Relaxed structures: P63/mmc Ti(0001) on Fd-3m C(100)

5 cells of Ti(0001) on 6 of C(100), with [1-100] along [011]; the film is strained by +3.1% and −0.8% in the plane and −0.8% along its normal. The learned potential PET-MAD placed the film on the substrate, for up to three pairs of terminations. DFT then relaxed up to 6 Å on each side of the interface, with the rest of the substrate held and the rest of the film rigid, and the same atoms of each slab alone.

The interface (C96H12Ti25), relaxed in r2SCAN+rVV10:
133
Lattice="-5.0329 0 0 -2.5165 -7.5494 0 0 0 38.4" pbc="T T F"
H -5.279 -6.29 6.762
H -2.762 -6.29 6.762
H -5.279 -3.773 6.762
H -2.762 -3.773 6.762
H -5.279 -1.257 6.762
H -2.762 -1.257 6.762
H -6.395 -6.294 7.527
H -3.878 -6.294 7.527
H -3.878 -3.777 7.527
H -1.362 -3.777 7.527
H -3.878 -1.261 7.527
H -1.362 -1.261 7.527
C -4.884 -6.29 7.779
C -2.368 -6.29 7.779
C -4.884 -3.774 7.779
C -2.368 -3.774 7.779
C -4.884 -1.257 7.779
C -2.368 -1.257 7.779
C -5.038 -5.032 8.614
C -2.522 -5.032 8.614
C -5.038 -2.516 8.614
C -2.522 -2.516 8.614
C -2.522 0.001 8.614
C -0.005 0.001 8.614
C -6.293 -5.032 9.513
C -3.776 -5.032 9.513
C -3.776 -2.516 9.513
C -1.26 -2.516 9.513
C -3.776 0 9.513
C -1.26 0 9.513
C -6.291 -6.291 10.396
C -3.774 -6.291 10.396
C -6.291 -3.775 10.396
C -3.774 -3.775 10.396
C -3.774 -1.258 10.396
C -1.258 -1.258 10.396
C -5.033 -6.291 11.284
C -2.517 -6.291 11.284
C -5.033 -3.775 11.284
C -2.517 -3.775 11.284
C -5.033 -1.259 11.284
C -2.517 -1.259 11.284
C -5.033 -5.033 12.17
C -2.517 -5.033 12.17
C -5.033 -2.517 12.17
C -2.517 -2.517 12.17
C -2.517 0 12.17
C 0 0 12.17
C -6.291 -5.033 13.06
C -3.775 -5.033 13.06
C -3.775 -2.517 13.06
C -1.258 -2.517 13.06
C -3.775 0 13.06
C -1.258 0 13.06
C -6.291 -6.291 13.95
C -3.775 -6.291 13.95
C -3.775 -3.775 13.95
C -1.258 -3.775 13.95
C -3.775 -1.258 13.95
C -1.258 -1.258 13.95
C -5.033 -6.291 14.839
C -2.517 -6.291 14.839
C -5.033 -3.775 14.839
C -2.517 -3.775 14.839
C -5.033 -1.258 14.839
C -2.517 -1.258 14.839
C -5.033 -5.033 15.729
C -2.517 -5.033 15.729
C -5.033 -2.517 15.729
C -2.517 -2.517 15.729
C -2.517 0 15.729
C 0 0 15.729
C -6.291 -5.033 16.619
C -3.775 -5.033 16.619
C -3.775 -2.517 16.619
C -1.258 -2.517 16.619
C -3.775 0 16.619
C -1.258 0 16.619
C -6.293 -6.291 17.507
C -3.773 -6.29 17.504
C -3.776 -3.771 17.507
C -1.257 -3.77 17.506
C -3.776 -1.262 17.508
C -1.256 -1.263 17.506
C -5.032 -6.289 18.397
C -2.518 -6.29 18.401
C -5.035 -3.768 18.411
C -2.514 -3.773 18.395
C -5.035 -1.259 18.413
C -2.515 -1.258 18.395
C -5.032 -5.027 19.28
C -2.514 -5.029 19.27
C -5.033 -2.515 19.314
C -2.514 -2.515 19.281
C -2.518 0 19.266
C 0 -0.001 19.283
C -3.787 -7.544 20.193
C -6.299 -5.037 20.195
C -3.767 -5.029 20.187
C -3.752 -2.516 20.223
C -1.277 -2.516 20.226
C -3.766 -0.006 20.188
C -6.293 -6.308 21.025
C -3.776 -6.275 21.026
C -6.284 -3.801 21.082
C -3.788 -3.79 21.07
C -3.788 -1.243 21.07
C -1.251 -1.229 21.081
Ti -2.428 -2.514 22.362
Ti -4.953 -7.154 22.481
Ti -2.437 -5.423 22.476
Ti -4.971 -4.051 22.764
Ti -4.974 -0.97 22.76
Ti -3.255 -6.902 24.867
Ti -5.774 -5.668 24.87
Ti -3.12 -4.007 24.931
Ti -5.797 -2.508 24.93
Ti -3.127 -1.018 24.93
Ti -4.976 -7.044 27.176
Ti -2.46 -5.535 27.176
Ti -4.977 -4.025 27.176
Ti -2.46 -2.515 27.176
Ti -4.976 -1.005 27.176
Ti -3.225 -7.047 29.517
Ti -5.741 -5.537 29.517
Ti -3.225 -4.027 29.517
Ti -5.741 -2.517 29.517
Ti -3.225 -1.008 29.517
Ti -4.965 -7.05 31.67
Ti -2.448 -5.54 31.67
Ti -4.965 -4.031 31.67
Ti -2.448 -2.521 31.67
Ti -4.965 -1.011 31.67

The strained slab of P63/mmc Ti(0001) alone (Ti25), relaxed in r2SCAN+rVV10:
25
Lattice="-5.0329 0 0 -2.5165 -7.5494 0 0 0 22.4" pbc="T T F"
Ti -5.002 -7.05 6.725
Ti -2.485 -5.538 6.725
Ti -5.001 -4.028 6.725
Ti -2.485 -2.518 6.723
Ti -5 -1.01 6.724
Ti -3.235 -7.044 8.864
Ti -5.751 -5.534 8.864
Ti -3.235 -4.022 8.865
Ti -5.753 -2.514 8.865
Ti -3.235 -1.005 8.866
Ti -5.016 -7.046 11.201
Ti -2.499 -5.536 11.201
Ti -5.016 -4.026 11.201
Ti -2.5 -2.516 11.201
Ti -5.016 -1.006 11.201
Ti -3.264 -7.048 13.543
Ti -5.781 -5.538 13.543
Ti -3.264 -4.028 13.543
Ti -5.781 -2.519 13.543
Ti -3.264 -1.009 13.543
Ti -5.004 -7.052 15.695
Ti -2.488 -5.542 15.695
Ti -5.004 -4.032 15.695
Ti -2.488 -2.522 15.695
Ti -5.004 -1.012 15.695
